Relaxed structures: CoCu3In6

Films of CoCu3In6 with (11-20) faces were cut to different thicknesses. Each has the bulk's composition, and bare surfaces. The in-plane lattice was held at the bulk's, and all atoms relaxed.

The (11-20) surface of CoCu3In6 (P3m1), 4.5 Å film, relaxed in r2SCAN:
20
Lattice="10.683 0 0 0 7.7555 0 0 0 15.2262" pbc="T T F"
In 0.012 6.157 6.069
In 4.427 6.462 6.161
In 1.187 1.287 6.308
In 6.486 1.379 6.481
In 2.566 3.88 6.467
Cu 3.861 1.405 6.566
In 8.071 3.883 6.593
Cu 5.227 3.833 6.738
Cu 9.281 1.568 6.867
Co 10.649 3.754 6.993
Co 10.649 7.632 8.233
Cu 9.281 5.446 8.359
Cu 5.227 7.71 8.488
In 8.071 0.005 8.633
Cu 3.861 5.283 8.661
In 6.486 5.256 8.745
In 2.566 0.003 8.759
In 1.187 5.165 8.918
In 4.427 2.584 9.065
In 0.012 2.279 9.157

The (11-20) surface of CoCu3In6 (P3m1), 4.5 Å film, relaxed in PBEsol:
20
Lattice="10.6304 0 0 0 7.7117 0 0 0 15.2262" pbc="T T F"
In 0.098 6.111 6.074
In 4.335 6.437 6.165
In 1.18 1.271 6.284
In 6.453 1.376 6.505
In 2.546 3.861 6.47
Cu 3.837 1.412 6.568
In 8.03 3.858 6.596
Cu 5.193 3.809 6.749
Cu 9.243 1.56 6.893
Co 10.597 3.722 6.998
Co 10.597 7.578 8.229
Cu 9.243 5.416 8.333
Cu 5.193 7.665 8.477
In 8.03 0.002 8.63
In 6.453 5.232 8.721
Cu 3.837 5.268 8.658
In 2.546 0.006 8.756
In 1.18 5.127 8.942
In 4.335 2.581 9.061
In 0.098 2.255 9.152

The (11-20) surface of CoCu3In6 (P3m1), 6.7 Å film, relaxed in r2SCAN:
30
Lattice="10.683 0 0 0 7.7555 0 0 0 17.4523" pbc="T T F"
In 2.645 3.986 6.209
In 4.669 6.471 6.218
In 6.534 1.3 6.334
In 8.146 3.87 6.316
In 1.179 1.4 6.449
In 10.265 6.403 6.434
Cu 9.216 1.241 6.644
Cu 3.878 1.299 6.563
Co 0.028 3.885 6.641
Cu 5.352 3.862 6.557
In 4.492 2.624 8.726
In 10.092 2.58 8.726
In 1.27 5.048 8.726
In 6.578 5.108 8.726
Cu 9.25 5.187 8.726
Cu 3.952 5.311 8.726
In 2.603 7.715 8.726
Cu 5.299 7.665 8.726
In 8.007 7.717 8.726
Co 10.618 7.7 8.726
Cu 9.216 1.241 10.808
Co 0.028 3.885 10.812
Cu 3.878 1.299 10.89
Cu 5.352 3.862 10.895
In 1.179 1.4 11.004
In 10.265 6.403 11.019
In 6.534 1.3 11.119
In 8.146 3.87 11.137
In 2.645 3.986 11.243
In 4.669 6.471 11.234

The (11-20) surface of CoCu3In6 (P3m1), 6.7 Å film, relaxed in PBEsol:
30
Lattice="10.6304 0 0 0 7.7117 0 0 0 17.4523" pbc="T T F"
In 2.633 3.973 6.211
In 4.652 6.431 6.244
In 8.103 3.857 6.321
In 6.507 1.293 6.372
In 10.216 6.371 6.442
In 1.178 1.399 6.476
Cu 9.174 1.236 6.647
Cu 3.861 1.299 6.562
Cu 5.325 3.826 6.559
Co 0.027 3.859 6.652
In 4.432 2.617 8.726
In 10.009 2.566 8.726
In 1.271 5.001 8.726
In 6.553 5.05 8.726
Cu 9.213 5.167 8.726
Cu 3.937 5.283 8.726
Cu 5.273 7.623 8.726
In 2.59 7.665 8.726
In 7.969 7.665 8.726
Co 10.569 7.659 8.726
Cu 9.174 1.236 10.805
Co 0.027 3.859 10.8
Cu 3.861 1.299 10.89
Cu 5.325 3.826 10.893
In 1.178 1.399 10.976
In 10.216 6.371 11.01
In 6.507 1.293 11.08
In 8.103 3.857 11.132
In 2.633 3.973 11.241
In 4.652 6.431 11.209

The (11-20) surface of CoCu3In6 (P3m1), 8.9 Å film, relaxed in r2SCAN:
40
Lattice="10.683 0 0 0 7.7555 0 0 0 19.6785" pbc="T T F"
In 4.672 6.48 6.215
In 6.532 1.302 6.33
In 8.155 3.846 6.334
In 2.636 4.013 6.273
In 10.253 6.382 6.425
Cu 3.89 1.322 6.517
In 1.173 1.445 6.472
Cu 5.333 3.867 6.522
Cu 9.235 1.302 6.676
Co 0.016 3.874 6.699
In 6.545 5.15 8.624
In 2.646 7.699 8.584
In 4.579 2.586 8.693
Cu 9.202 5.145 8.728
Cu 3.91 5.227 8.733
In 8.055 7.746 8.685
Co 10.668 7.732 8.656
In 10.142 2.579 8.825
In 1.225 5.082 8.761
Cu 5.35 7.702 8.753
In 1.225 1.204 10.918
Cu 3.91 1.349 10.945
Cu 5.35 3.824 10.925
In 10.142 6.457 10.854
Cu 9.202 1.268 10.95
In 8.055 3.868 10.993
Co 10.668 3.854 11.023
In 4.579 6.464 10.986
In 6.545 1.272 11.054
In 2.646 3.821 11.095
Cu 9.235 5.179 13.003
Co 0.016 7.752 12.98
Cu 3.89 5.2 13.161
In 1.173 5.323 13.207
Cu 5.333 7.744 13.156
In 10.253 2.504 13.254
In 6.532 5.18 13.348
In 8.155 7.724 13.345
In 2.636 0.135 13.406
In 4.672 2.602 13.464

The (11-20) surface of CoCu3In6 (P3m1), 8.9 Å film, relaxed in PBEsol:
40
Lattice="10.6304 0 0 0 7.7117 0 0 0 19.6785" pbc="T T F"
In 4.661 6.446 6.22
In 2.621 4.004 6.302
In 6.507 1.295 6.356
In 8.108 3.831 6.357
In 10.21 6.355 6.43
Cu 3.874 1.331 6.522
In 1.171 1.446 6.488
Cu 5.302 3.833 6.543
Cu 9.193 1.296 6.688
Co 0.013 3.853 6.726
In 6.515 5.109 8.641
In 2.634 7.649 8.574
In 4.543 2.565 8.712
Cu 9.162 5.121 8.714
Cu 3.894 5.196 8.712
Cu 5.322 7.651 8.741
In 8.014 7.7 8.693
Co 10.617 7.685 8.66
In 10.073 2.559 8.835
In 1.222 5.044 8.785
In 10.073 6.415 10.844
In 1.222 1.188 10.894
Cu 5.322 3.795 10.937
Cu 3.894 1.34 10.966
In 6.515 1.254 11.038
Cu 9.162 1.265 10.964
In 8.014 3.844 10.985
Co 10.617 3.829 11.019
In 4.543 6.421 10.966
In 2.634 3.793 11.104
Cu 9.193 5.152 12.991
Co 0.013 7.709 12.953
Cu 5.302 7.689 13.136
In 10.21 2.499 13.248
Cu 3.874 5.187 13.156
In 1.171 5.302 13.191
In 6.507 5.151 13.323
In 8.108 7.687 13.321
In 2.621 0.148 13.377
In 4.661 2.59 13.458
